Relaxed structures from a DFT study of interstitial N in a stack of orthorhombic Hf0.5Zr0.5O2 between W(001) electrodes with 6.0 more O per nm²

They can include metastable forms and reference structures, such as a clean host or a free molecule. Learned potentials proposed many of the starting structures, and made any amorphous part.

A periodic cell (Hf30NO136W78Zr30), relaxed in r2SCAN:
275
Lattice="11.3919 0 0 0.3881 11.6729 0 0.3466 0.543 26.3883" pbc="T T T"
W 9.322 4.972 0.01
W 6.738 6.9 0.041
W 11.22 7.642 0.002
W 8.531 9.476 0.033
W 1.564 10.391 0.001
W 9.975 0.434 0.136
W 3.012 1.538 0.106
W 0.472 3.223 0.078
W 2.329 5.959 0.074
W 4.116 8.76 0.056
W 7.076 4.599 1.536
W 7.769 0.102 1.586
W 0.774 0.958 1.573
W 5.223 2.006 1.566
W 9.599 2.718 1.593
W 2.661 3.774 1.57
W 11.451 5.446 1.6
W 4.5 6.498 1.573
W 8.945 7.234 1.572
W 1.941 8.234 1.566
W 6.328 9.167 1.554
W 10.73 9.895 1.568
W 3.788 10.978 1.605
W 4.864 4.187 3.14
W 6.711 6.869 3.144
W 9.985 0.534 3.207
W 3.022 1.497 3.188
W 7.425 2.357 3.168
W 0.433 3.237 3.198
W 9.258 5.027 3.165
W 2.282 5.97 3.175
W 11.113 7.731 3.172
W 4.144 8.693 3.185
W 8.55 9.534 3.165
W 1.567 10.449 3.184
W 5.982 11.375 3.168
W 2.645 3.723 4.647
W 4.494 6.412 4.634
W 0.812 1.022 4.71
W 5.241 1.927 4.725
W 9.626 2.796 4.728
W 7.056 4.594 4.687
W 11.444 5.491 4.722
W 8.891 7.292 4.685
W 1.923 8.2 4.683
W 6.349 9.111 4.686
W 10.749 9.995 4.696
W 3.804 10.927 4.716
W 7.796 0.116 4.757
W 6.666 6.848 6.246
W 9.983 0.62 6.339
W 3.039 1.484 6.302
W 7.415 2.353 6.321
W 4.842 4.166 6.278
W 9.223 5.034 6.286
W 2.272 5.945 6.272
W 11.083 7.754 6.276
W 4.149 8.647 6.328
W 8.582 9.564 6.318
W 1.618 10.438 6.284
W 5.997 11.282 6.343
W 0.433 3.295 6.357
W 4.474 6.371 7.628
W 2.649 3.72 7.672
W 0.824 0.952 7.804
W 8.764 7.232 7.807
W 1.734 7.977 7.829
W 6.363 9.038 7.785
N 2.908 9.586 7.813
W 10.824 10.085 7.77
W 5.45 1.892 7.932
W 9.638 2.924 7.938
W 7.097 4.648 7.878
W 11.316 5.723 7.974
W 3.883 11.206 7.97
W 8.262 11.602 8.123
O 6.391 0.915 9.323
O 8.286 3.82 9.333
O 9.854 6.383 9.303
O 0.504 11.323 9.337
O 1.503 1.876 9.507
O 2.744 4.192 9.523
O 4.123 6.549 9.522
O 7.71 7.844 9.494
O 10.527 9.057 9.456
O 5.341 9.199 9.526
O 9.007 1.016 9.566
O 6.309 5.262 9.74
O 4.927 2.874 9.833
O 10.586 3.143 9.846
O 4.101 11.772 9.816
O 0.646 5.585 9.932
O 1.769 8.193 9.879
O 8.221 10.503 9.954
Zr 8.098 5.9 10.461
Zr 10.203 10.819 10.539
Zr 1.028 3.697 10.604
Zr 4.446 4.766 10.601
Zr 11.32 7.432 10.561
Zr 3.673 8.272 10.574
Zr 1.783 0.289 10.708
Zr 8.87 2.474 10.922
Zr 6.987 9.179 10.923
Zr 5.159 1.218 11
O 7.097 1.854 11.882
O 8.23 4.339 11.93
O 9.783 6.504 11.886
O 3.706 6.685 11.937
O 10.635 9.065 11.931
O 6.199 11.125 11.883
O 0.655 11.214 11.929
O 1.251 1.951 11.989
O 2.856 4.146 11.994
O 5.199 8.758 12.01
O 7.295 7.263 12.091
O 2.803 9.64 12.078
O 9.256 0.34 12.275
O 3.33 0.495 12.294
O 5.601 5.035 12.423
O 1.091 7.379 12.445
O 0.446 4.671 12.499
O 4.845 2.482 12.635
O 10.054 2.721 12.594
O 8.138 9.699 12.585
Hf 0.951 9.369 13.131
Hf 6.614 3.464 13.237
Hf 9.943 4.725 13.207
Hf 2.119 5.768 13.178
Hf 5.412 6.971 13.192
Hf 9.16 8.05 13.196
Hf 4.541 10.409 13.152
Hf 7.827 11.69 13.182
Hf 11.087 1.079 13.261
Hf 2.907 2.416 13.28
O 7.248 1.72 14.435
O 0.667 11.031 14.444
O 6.052 11.233 14.413
O 1.2 1.861 14.523
O 8.143 4.235 14.47
O 9.676 6.384 14.463
O 3.674 6.523 14.459
O 5.162 8.722 14.456
O 10.588 8.866 14.458
O 2.746 4.052 14.551
O 3.364 10.475 14.838
O 6.112 6.102 14.946
O 7.884 8.106 14.9
O 1.652 8.444 14.911
O 9.944 1.121 14.999
O 3.644 1.446 15.014
O 5.516 3.489 15.044
O 10.574 3.818 15.037
O 1.011 5.807 14.984
O 8.514 10.819 14.974
Zr 5.541 1.444 15.742
Zr 3.498 8.42 15.748
Zr 6.825 9.664 15.707
Zr 8.879 2.683 15.751
Zr 1.043 3.792 15.824
Zr 4.384 5.002 15.796
Zr 7.976 6.104 15.762
Zr 11.343 7.338 15.757
Zr 10.392 10.77 15.77
Zr 2.373 11.989 15.798
O 7.352 1.929 17.01
O 8.247 4.436 17.03
O 9.784 6.618 17.017
O 5.314 8.945 17.011
O 10.708 9.101 17.014
O 0.812 11.3 17.003
O 6.201 11.43 16.988
O 1.361 2.119 17.088
O 2.885 4.291 17.122
O 3.779 6.784 17.052
O 2.862 9.497 17.44
O 3.15 0.391 17.548
O 4.913 2.427 17.53
O 10.069 2.735 17.518
O 5.597 5.072 17.522
O 7.341 7.117 17.511
O 1.135 7.394 17.504
O 8.036 9.727 17.458
O 9.794 11.777 17.539
O 0.436 4.807 17.555
Hf 11.136 1.172 18.299
Hf 6.641 3.489 18.274
Hf 9.925 4.747 18.294
Hf 5.459 7.066 18.319
Hf 9.055 8.159 18.281
Hf 0.99 9.42 18.258
Hf 4.609 10.476 18.283
Hf 7.888 11.733 18.25
Hf 3.035 2.42 18.353
Hf 2.148 5.83 18.372
O 10.585 8.899 19.538
O 0.7 11.065 19.514
O 6.126 11.204 19.531
O 7.265 1.73 19.55
O 1.248 1.855 19.647
O 8.164 4.214 19.566
O 9.647 6.41 19.566
O 3.685 6.504 19.631
O 5.149 8.725 19.562
O 2.705 4.029 19.694
O 9.976 1.175 20.022
O 5.465 3.497 19.979
O 10.635 3.808 20.005
O 6.126 6.124 20.045
O 7.901 8.172 20.019
O 1.666 8.445 19.955
O 3.426 10.473 20.017
O 8.554 10.796 19.988
O 3.724 1.424 20.054
O 0.989 5.822 20.101
Zr 5.61 1.435 20.804
Zr 8.929 2.705 20.845
Zr 11.318 7.388 20.819
Zr 10.404 10.81 20.774
Zr 4.431 4.954 20.919
Zr 7.96 6.155 20.875
Zr 3.477 8.47 20.873
Zr 6.876 9.702 20.884
Zr 2.437 12.001 20.855
Zr 1.012 3.79 20.996
O 0.846 11.246 22.04
O 8.282 4.481 22.141
O 5.325 9.003 22.142
O 10.706 9.188 22.117
O 6.257 11.489 22.102
O 7.435 1.974 22.195
O 9.832 6.662 22.152
O 3.782 6.828 22.238
O 1.438 2.097 22.299
O 2.929 4.322 22.345
O 5.003 2.594 22.411
O 10.333 2.914 22.414
O 1.24 7.596 22.432
O 5.761 5.169 22.498
O 8.161 9.848 22.535
O 9.838 11.992 22.472
O 0.498 5.012 22.639
O 7.385 7.294 22.572
O 2.88 9.56 22.561
O 3.661 12.108 22.581
Hf 11.121 1.172 23.23
Hf 0.972 9.566 23.328
Hf 3.262 2.383 23.388
Hf 6.675 3.544 23.39
Hf 9.952 4.827 23.371
Hf 2.152 6.063 23.352
Hf 5.535 7.101 23.383
Hf 9.148 8.236 23.439
Hf 4.637 10.495 23.441
Hf 7.933 11.798 23.407
O 9.351 6.382 24.644
O 10.843 8.777 24.618
O 6.285 11.03 24.603
O 0.961 11.31 24.578
O 5.165 3.788 24.735
O 8.304 3.881 24.687
O 5.034 8.622 24.675
O 3.664 5.96 24.823
O 4.144 1.286 24.922
O 6.994 1.666 24.864
O 10.277 1.826 24.875
O 9.138 11.059 24.868
O 2.091 2.971 25.009
O 6.346 6.217 25.029
O 1.469 7.237 25.006
O 11.038 4.548 25.095
O 7.985 8.639 25.081
O 3.287 10.314 25.072
W 5.21 4.869 26.295
W 6.276 12.05 26.297
W 7.776 2.902 26.369

A periodic cell (Hf30NO136W78Zr30), relaxed in r2SCAN:
275
Lattice="11.3919 0 0 0.3881 11.6729 0 0.3466 0.543 26.3883" pbc="T T T"
W 9.309 4.98 0.007
W 6.728 6.894 0.029
W 4.104 8.77 0.032
W 8.526 9.476 0.019
W 9.967 0.449 0.133
W 3 1.564 0.096
W 0.465 3.247 0.075
W 2.314 5.952 0.067
W 7.064 4.609 1.538
W 6.322 9.178 1.535
W 7.76 0.119 1.581
W 0.768 0.981 1.569
W 5.211 2.017 1.568
W 9.592 2.736 1.594
W 2.654 3.785 1.587
W 11.44 5.461 1.594
W 4.493 6.504 1.563
W 8.928 7.242 1.574
W 1.929 8.238 1.557
W 10.718 9.911 1.561
W 3.773 10.993 1.565
W 4.859 4.202 3.15
W 6.7 6.875 3.138
W 11.092 7.74 3.144
W 4.129 8.696 3.122
W 8.544 9.55 3.144
W 5.965 11.394 3.147
W 9.969 0.554 3.204
W 3.016 1.514 3.183
W 7.41 2.375 3.172
W 0.424 3.249 3.2
W 9.243 5.038 3.17
W 2.27 5.981 3.174
W 1.551 10.464 3.152
W 4.486 6.413 4.635
W 0.801 1.043 4.716
W 5.223 1.951 4.73
W 9.609 2.812 4.734
W 2.646 3.723 4.676
W 7.047 4.615 4.707
W 11.437 5.504 4.714
W 8.881 7.309 4.688
W 1.903 8.219 4.672
W 6.348 9.131 4.657
W 10.74 10.017 4.684
W 3.768 10.941 4.658
W 7.778 0.136 4.75
W 4.124 8.668 6.14
W 11.043 7.766 6.235
W 9.959 0.653 6.336
W 3.04 1.448 6.333
W 7.386 2.365 6.347
W 4.841 4.202 6.321
W 9.219 5.043 6.295
W 2.256 5.987 6.279
W 6.643 6.865 6.272
W 8.606 9.586 6.28
W 1.59 10.453 6.254
W 5.958 11.306 6.297
W 0.443 3.312 6.361
W 2.679 3.745 7.673
W 4.4 6.549 7.671
W 0.83 1.002 7.81
W 8.733 7.241 7.83
W 1.697 8.091 7.847
W 6.511 9.217 7.785
W 10.841 10.121 7.757
W 3.72 10.701 7.768
W 5.347 1.846 7.913
W 9.645 2.957 7.93
W 7.079 4.671 7.91
W 11.332 5.765 7.945
N 3.636 8.55 8.137
W 8.127 11.505 8.15
O 6.176 0.709 9.3
O 8.377 3.837 9.338
O 9.878 6.362 9.276
O 11.841 11.394 9.338
O 10.582 9.058 9.444
O 1.671 1.77 9.514
O 2.746 4.237 9.511
O 5.649 9.333 9.524
O 8.858 1 9.571
O 4.303 6.618 9.636
O 7.852 7.78 9.625
O 4.862 2.793 9.83
O 10.652 2.984 9.84
O 6.361 5.163 9.78
O 3.433 10.667 9.773
O 0.63 5.545 9.924
O 1.733 8.205 9.89
O 8.244 10.463 9.995
Zr 3.704 8.49 10.394
Zr 8.148 5.861 10.483
Zr 10.191 10.805 10.536
Zr 1.06 3.653 10.598
Zr 4.446 4.817 10.594
Zr 11.311 7.408 10.574
Zr 2.116 11.838 10.754
Zr 8.909 2.449 10.919
Zr 7.055 9.124 10.996
Zr 5.25 1.256 11.076
O 7.093 1.869 11.865
O 9.791 6.46 11.894
O 3.652 6.663 11.937
O 5.18 8.75 11.934
O 10.599 9.028 11.93
O 6.231 11.109 11.914
O 0.607 11.166 11.94
O 1.24 1.913 12.019
O 2.871 4.09 11.965
O 8.253 4.304 11.952
O 3.419 0.512 12.094
O 7.303 7.237 12.169
O 2.788 9.63 12.23
O 9.25 0.351 12.27
O 5.593 5.02 12.416
O 0.466 4.636 12.475
O 1.044 7.35 12.474
O 10.064 2.705 12.621
O 4.879 2.469 12.727
O 8.155 9.69 12.678
Hf 2.141 5.758 13.144
Hf 5.348 6.965 13.143
Hf 4.554 10.386 13.135
Hf 9.971 4.704 13.22
Hf 9.167 8.012 13.224
Hf 0.937 9.326 13.156
Hf 7.847 11.676 13.216
Hf 11.088 1.069 13.277
Hf 2.908 2.405 13.265
Hf 6.631 3.487 13.26
O 7.268 1.727 14.43
O 5.18 8.725 14.406
O 6.059 11.239 14.426
O 1.212 1.857 14.532
O 2.768 4.046 14.523
O 8.157 4.237 14.486
O 9.685 6.363 14.477
O 3.662 6.535 14.466
O 10.585 8.855 14.48
O 0.684 11.021 14.452
O 6.103 6.103 14.924
O 1.644 8.444 14.949
O 3.403 10.48 14.861
O 9.957 1.112 15.019
O 3.647 1.425 14.988
O 1.019 5.794 14.98
O 7.916 8.101 14.96
O 8.518 10.835 15.019
O 5.546 3.492 15.085
O 10.586 3.803 15.051
Zr 5.545 1.438 15.728
Zr 3.512 8.421 15.731
Zr 6.832 9.662 15.706
Zr 8.885 2.678 15.759
Zr 1.065 3.787 15.812
Zr 4.391 5.009 15.787
Zr 7.958 6.099 15.762
Zr 11.347 7.313 15.769
Zr 10.408 10.757 15.784
Zr 2.378 11.976 15.8
O 7.354 1.913 17.007
O 8.242 4.426 17.034
O 9.782 6.603 17.024
O 3.774 6.781 17.048
O 5.315 8.933 16.989
O 10.705 9.09 17.025
O 0.816 11.288 17.007
O 6.195 11.425 16.989
O 1.36 2.112 17.088
O 2.888 4.281 17.108
O 2.867 9.483 17.442
O 4.913 2.411 17.533
O 10.058 2.726 17.535
O 5.592 5.069 17.525
O 7.34 7.099 17.53
O 1.123 7.382 17.527
O 8.021 9.72 17.48
O 3.146 0.387 17.553
O 0.439 4.795 17.552
O 9.801 11.761 17.558
Hf 7.886 11.728 18.246
Hf 11.137 1.167 18.3
Hf 3.036 2.413 18.348
Hf 6.638 3.48 18.264
Hf 9.925 4.743 18.289
Hf 5.454 7.059 18.314
Hf 9.055 8.152 18.277
Hf 0.993 9.412 18.258
Hf 4.611 10.47 18.268
Hf 2.148 5.819 18.364
O 7.266 1.731 19.546
O 5.156 8.727 19.548
O 10.58 8.902 19.54
O 0.706 11.062 19.514
O 6.12 11.21 19.526
O 1.244 1.858 19.647
O 8.156 4.219 19.564
O 9.652 6.407 19.567
O 3.68 6.509 19.626
O 2.707 4.029 19.683
O 9.981 1.174 20.03
O 5.464 3.495 19.977
O 10.627 3.812 20.012
O 7.907 8.168 20.027
O 1.658 8.448 19.966
O 3.431 10.472 20.011
O 8.544 10.803 19.998
O 3.714 1.427 20.06
O 0.993 5.819 20.102
O 6.115 6.128 20.053
Zr 5.605 1.435 20.794
Zr 8.922 2.705 20.837
Zr 11.312 7.384 20.814
Zr 10.402 10.806 20.765
Zr 2.428 11.994 20.847
Zr 4.425 4.954 20.909
Zr 7.959 6.151 20.863
Zr 3.479 8.467 20.856
Zr 6.871 9.702 20.868
Zr 1.012 3.788 20.984
O 0.836 11.242 22.034
O 8.265 4.479 22.139
O 5.319 8.993 22.127
O 10.692 9.186 22.114
O 6.237 11.483 22.095
O 7.423 1.968 22.187
O 9.825 6.654 22.15
O 3.767 6.826 22.232
O 1.42 2.095 22.296
O 2.919 4.318 22.333
O 4.992 2.585 22.412
O 10.307 2.91 22.42
O 1.218 7.588 22.439
O 5.741 5.163 22.5
O 2.87 9.553 22.545
O 8.14 9.844 22.536
O 9.824 11.981 22.47
O 0.489 5.001 22.638
O 7.378 7.284 22.57
O 3.642 12.104 22.58
Hf 11.104 1.168 23.22
Hf 2.141 6.056 23.344
Hf 0.964 9.563 23.32
Hf 3.244 2.382 23.376
Hf 6.663 3.538 23.381
Hf 9.942 4.823 23.364
Hf 5.527 7.098 23.366
Hf 9.134 8.232 23.426
Hf 4.626 10.488 23.417
Hf 7.917 11.795 23.393
O 9.336 6.382 24.644
O 10.825 8.781 24.61
O 6.259 11.037 24.597
O 0.947 11.315 24.564
O 5.164 3.789 24.738
O 8.292 3.88 24.682
O 5.021 8.62 24.658
O 3.648 5.947 24.821
O 4.122 1.3 24.918
O 6.977 1.672 24.859
O 10.272 1.832 24.872
O 9.112 11.068 24.863
O 2.085 2.997 25.004
O 6.33 6.221 25.023
O 1.468 7.251 24.998
O 3.267 10.309 25.049
O 11.026 4.558 25.093
O 7.978 8.64 25.076
W 5.196 4.874 26.289
W 6.268 12.06 26.284
W 7.763 2.913 26.361
W 11.571 8.2 26.369
W 1.894 10.926 26.365

A periodic cell (Hf30NO136W78Zr30), relaxed in r2SCAN:
275
Lattice="11.3919 0 0 0.3881 11.6729 0 0.3466 0.543 26.3883" pbc="T T T"
W 9.331 5.002 0.025
W 4.12 8.786 0.038
W 8.539 9.491 0.029
W 9.98 0.461 0.136
W 3.02 1.583 0.099
W 0.477 3.259 0.079
W 2.347 5.982 0.063
W 6.753 6.915 0.055
W 1.945 8.257 1.54
W 6.336 9.193 1.542
W 7.774 0.132 1.58
W 0.784 0.991 1.571
W 5.227 2.04 1.569
W 9.61 2.749 1.596
W 2.674 3.811 1.573
W 7.092 4.63 1.554
W 11.462 5.469 1.601
W 4.513 6.526 1.575
W 8.953 7.26 1.589
W 10.737 9.924 1.567
W 3.79 11.016 1.569
W 4.883 4.224 3.147
W 5.981 11.412 3.144
W 9.98 0.56 3.199
W 3.026 1.53 3.181
W 7.437 2.391 3.172
W 0.439 3.26 3.2
W 9.267 5.06 3.197
W 2.298 5.997 3.164
W 6.735 6.894 3.174
W 11.125 7.754 3.165
W 4.155 8.724 3.153
W 8.556 9.565 3.157
W 1.57 10.481 3.156
W 4.511 6.458 4.637
W 1.944 8.237 4.636
W 7.784 0.133 4.729
W 0.815 1.051 4.712
W 5.232 1.951 4.73
W 9.633 2.823 4.737
W 2.652 3.749 4.652
W 7.071 4.627 4.723
W 11.469 5.517 4.71
W 8.933 7.345 4.72
W 6.348 9.147 4.673
W 10.765 10.027 4.701
W 3.789 10.954 4.66
W 9.961 0.652 6.324
W 3.038 1.472 6.326
W 7.425 2.337 6.314
W 4.84 4.212 6.27
W 9.252 5.086 6.342
W 2.287 5.988 6.267
W 6.719 6.898 6.327
W 11.171 7.76 6.275
W 4.135 8.686 6.273
W 8.574 9.62 6.282
W 1.622 10.47 6.265
W 5.956 11.33 6.287
W 0.455 3.323 6.361
W 2.694 3.756 7.646
W 4.436 6.473 7.63
W 6.353 9.203 7.749
W 3.726 10.846 7.745
W 0.774 0.995 7.82
N 7.995 6.051 7.767
W 1.856 8.159 7.756
W 10.849 10.153 7.753
W 6.986 4.351 7.905
W 11.407 5.624 7.896
W 5.464 1.943 7.98
W 9.729 2.93 7.967
W 9.063 7.635 8
W 8.145 11.551 8.096
O 6.172 0.729 9.314
O 9.95 6.268 9.317
O 10.319 8.884 9.307
O 11.771 11.233 9.341
O 8.358 3.785 9.359
O 1.585 1.659 9.548
O 2.777 4.098 9.523
O 4.151 6.648 9.536
O 5.54 9.152 9.506
O 8.881 0.992 9.552
O 3.416 10.613 9.708
O 6.31 5.164 9.803
O 7.938 7.79 9.774
O 1.726 8.274 9.781
O 4.888 2.825 9.919
O 10.635 3.004 9.898
O 0.741 5.527 9.913
O 8.164 10.465 9.933
Zr 8.151 5.816 10.436
Zr 3.665 8.482 10.437
Zr 11.352 7.341 10.527
Zr 10.095 10.733 10.525
Zr 1.072 3.611 10.6
Zr 4.411 4.847 10.602
Zr 2.103 11.755 10.787
Zr 8.897 2.403 10.946
Zr 7.007 9.13 11.002
Zr 5.233 1.262 11.098
O 10.634 8.988 11.841
O 7.077 1.865 11.885
O 8.244 4.307 11.938
O 9.779 6.438 11.874
O 3.667 6.658 11.907
O 6.228 11.098 11.923
O 0.567 11.15 11.95
O 1.242 1.88 12.036
O 2.868 4.085 11.987
O 5.153 8.76 11.966
O 3.408 0.48 12.079
O 9.222 0.357 12.216
O 7.266 7.228 12.201
O 2.757 9.643 12.18
O 5.555 4.999 12.443
O 1.071 7.332 12.418
O 0.456 4.618 12.467
O 10.041 2.687 12.649
O 8.219 9.699 12.59
O 4.866 2.421 12.782
Hf 2.13 5.739 13.146
Hf 0.909 9.31 13.136
Hf 9.962 4.69 13.211
Hf 5.351 6.953 13.163
Hf 9.149 7.984 13.181
Hf 4.546 10.386 13.158
Hf 7.839 11.668 13.22
Hf 11.08 1.055 13.282
Hf 2.891 2.391 13.289
Hf 6.61 3.481 13.269
O 7.254 1.71 14.44
O 5.153 8.709 14.425
O 10.573 8.832 14.429
O 6.053 11.211 14.428
O 1.192 1.835 14.547
O 2.746 4.025 14.54
O 8.142 4.227 14.481
O 9.669 6.354 14.461
O 3.644 6.512 14.46
O 0.662 10.999 14.452
O 3.372 10.466 14.845
O 6.089 6.094 14.936
O 7.897 8.097 14.916
O 1.632 8.419 14.914
O 9.929 1.094 15.005
O 3.632 1.398 14.996
O 0.995 5.782 14.958
O 8.508 10.802 14.99
O 5.536 3.485 15.098
O 10.571 3.795 15.052
Zr 5.532 1.431 15.739
Zr 3.485 8.407 15.739
Zr 6.823 9.638 15.72
Zr 8.871 2.67 15.759
Zr 1.042 3.776 15.827
Zr 4.376 4.997 15.799
Zr 7.952 6.093 15.755
Zr 11.333 7.303 15.754
Zr 10.39 10.75 15.782
Zr 2.366 11.959 15.818
O 7.342 1.911 17.013
O 8.229 4.424 17.03
O 9.768 6.599 17.015
O 3.765 6.776 17.049
O 5.296 8.931 16.998
O 10.696 9.078 17.005
O 0.794 11.285 17.009
O 6.19 11.419 16.991
O 1.352 2.106 17.098
O 2.872 4.281 17.119
O 2.844 9.492 17.424
O 4.897 2.408 17.53
O 10.053 2.72 17.524
O 0.421 4.798 17.547
O 5.58 5.064 17.529
O 7.323 7.107 17.506
O 1.122 7.377 17.5
O 8.021 9.714 17.469
O 9.783 11.759 17.543
O 3.138 0.38 17.558
Hf 11.125 1.162 18.306
Hf 6.626 3.476 18.27
Hf 9.908 4.738 18.292
Hf 5.444 7.054 18.318
Hf 9.043 8.14 18.279
Hf 0.976 9.404 18.256
Hf 4.601 10.464 18.28
Hf 7.875 11.726 18.253
Hf 3.024 2.411 18.362
Hf 2.134 5.817 18.374
O 10.571 8.886 19.533
O 0.684 11.05 19.513
O 6.112 11.194 19.531
O 7.249 1.722 19.551
O 8.148 4.202 19.564
O 9.629 6.399 19.567
O 3.673 6.492 19.628
O 5.133 8.717 19.551
O 1.236 1.84 19.653
O 2.686 4.02 19.695
O 1.655 8.432 19.947
O 9.962 1.168 20.021
O 5.448 3.491 19.973
O 10.623 3.799 19.998
O 6.113 6.119 20.044
O 7.887 8.164 20.016
O 3.412 10.465 20.009
O 8.541 10.791 19.99
O 3.711 1.418 20.06
O 0.971 5.814 20.097
Zr 5.597 1.433 20.807
Zr 8.918 2.701 20.845
Zr 11.303 7.38 20.82
Zr 10.391 10.803 20.772
Zr 4.421 4.948 20.922
Zr 7.941 6.151 20.882
Zr 3.465 8.462 20.869
Zr 6.869 9.695 20.884
Zr 2.428 11.989 20.858
Zr 0.991 3.786 21.002
O 0.83 11.245 22.035
O 8.273 4.477 22.14
O 5.314 8.995 22.13
O 10.696 9.184 22.113
O 6.244 11.484 22.099
O 7.42 1.971 22.19
O 9.819 6.66 22.154
O 3.771 6.824 22.231
O 1.423 2.094 22.302
O 2.916 4.323 22.344
O 4.991 2.604 22.411
O 10.327 2.918 22.407
O 1.233 7.596 22.426
O 5.757 5.171 22.494
O 2.87 9.564 22.549
O 8.151 9.849 22.534
O 9.825 11.995 22.465
O 0.485 5.016 22.637
O 7.373 7.297 22.575
O 3.652 12.11 22.578
Hf 11.107 1.171 23.226
Hf 0.963 9.569 23.322
Hf 3.244 2.387 23.381
Hf 6.671 3.544 23.39
Hf 9.939 4.831 23.38
Hf 2.142 6.065 23.351
Hf 5.518 7.1 23.389
Hf 9.14 8.237 23.441
Hf 4.635 10.494 23.425
Hf 7.922 11.801 23.405
O 9.347 6.395 24.65
O 10.84 8.787 24.613
O 6.272 11.048 24.599
O 0.958 11.32 24.567
O 5.189 3.817 24.749
O 8.305 3.89 24.677
O 5.023 8.64 24.657
O 3.678 5.997 24.803
O 4.141 1.323 24.917
O 6.991 1.682 24.861
O 10.271 1.84 24.87
O 9.13 11.073 24.863
O 2.096 3.014 25.003
O 6.356 6.244 25.038
O 1.46 7.242 25.001
O 11.039 4.574 25.097
O 7.988 8.653 25.086
O 3.291 10.342 25.056
W 5.235 4.898 26.305
W 6.282 12.071 26.29
W 7.78 2.926 26.368
W 11.572 8.192 26.385
W 1.916 10.958 26.374
